Relaxed point defects in BeZnGe2As4 (I-42m)

Each is one defect in a periodic cell, named by the atoms that it adds and removes. Nearby atoms may have rearranged, and its site needn't be the most stable one. Unless it was free, the lattice is the bulk crystal's, which may come from another functional.

Ga in place of one Ge atom (As48Be12GaGe23Zn12, charge -1), relaxed in r2SCAN:
96
Lattice="-8.306 -8.306 -5.4933 8.306 -8.306 -5.4933 5.5373 -5.5373 10.9866" pbc="T T T"
As 1.304 -15.307 -9.713
Ga 0.001 -13.844 -8.233
As 1.459 -18.057 -6.764
As -4.074 -12.531 -6.771
As 1.466 -12.535 -6.764
Be 2.766 -19.374 -5.495
Be 2.77 -13.823 -5.497
Zn -5.532 -11.078 -5.496
Zn 0.022 -11.081 -5.5
Zn 5.543 -11.063 -5.486
Be -8.286 -8.308 -5.488
Be -2.769 -8.311 -5.496
Be 2.774 -8.304 -5.486
As 4.08 -18.068 -4.219
As 1.458 -15.154 -4.232
As -1.458 -12.535 -4.232
As 4.087 -12.53 -4.221
As -4.074 -9.623 -4.217
As 1.452 -9.61 -4.217
As 6.996 -9.608 -4.213
As -1.462 -6.996 -4.218
As 4.089 -6.993 -4.22
Ge -0.003 -13.847 -2.758
Ge -5.548 -8.298 -2.773
Ge 2.766 -16.607 -2.747
Ge 5.54 -13.834 -2.748
Ge -2.763 -11.081 -2.75
Ge 2.764 -11.075 -2.747
Ge 8.309 -11.063 -2.74
Ge 0.002 -8.302 -2.741
Ge 5.542 -8.296 -2.72
Ge -2.778 -5.536 -2.743
Ge 2.776 -5.539 -2.745
As 4.231 -20.834 -1.26
As 4.232 -15.292 -1.278
As 1.307 -12.392 -1.275
As 6.854 -12.382 -1.269
As -1.312 -9.764 -1.269
As 4.22 -9.773 -1.276
As -4.235 -6.851 -1.274
As 1.31 -6.842 -1.267
As 6.837 -6.846 -1.271
As -1.314 -4.224 -1.273
Zn 2.782 -19.354 0.018
Be 5.517 -16.607 0.007
Zn 2.764 -13.85 0.003
Zn 8.301 -13.844 0.011
Be 0 -11.078 -0.001
Be 5.535 -11.075 -0.001
Zn -2.773 -8.303 -0.002
Zn 2.77 -8.309 -0.001
Zn 8.28 -8.3 -0.007
Be 5.533 -5.556 -0.006
Be -0.001 -5.531 0.002
As 4.236 -17.913 1.277
As 1.301 -15.298 1.278
As 6.852 -15.306 1.278
As -1.317 -12.382 1.274
As 4.23 -12.391 1.269
As 9.767 -12.385 1.272
As 1.308 -9.761 1.271
As 6.847 -9.769 1.274
As -1.308 -6.848 1.272
As 4.216 -6.843 1.278
As 1.309 -4.22 1.276
Ge 2.78 -16.619 2.723
Ge 2.767 -11.082 2.74
Ge 8.299 -11.079 2.747
Ge 5.532 -8.307 2.746
Ge 8.3 -16.622 2.773
Ge 5.535 -13.856 2.75
Ge -0.006 -13.843 2.75
Ge 11.082 -13.835 2.759
Ge -2.771 -11.072 2.756
Ge -0.008 -8.311 2.757
Ge 2.761 -5.538 2.753
As 4.076 -15.162 4.224
As 9.622 -15.146 4.22
As 1.459 -12.53 4.218
As 6.993 -12.542 4.223
As -1.463 -9.616 4.236
As 4.075 -9.622 4.221
As 9.613 -9.623 4.219
As 1.449 -6.996 4.227
As 6.993 -6.997 4.216
As 4.077 -4.078 4.226
Zn -0.01 -11.097 5.505
Zn 5.535 -11.083 5.492
Be 2.762 -8.311 5.495
Be 8.305 -8.306 5.49
Zn 5.536 -5.54 5.494
As 1.448 -9.618 6.765
As 6.995 -9.624 6.759
As 4.075 -6.995 6.763
Ge 5.538 -8.312 8.232
As 6.84 -6.859 9.711
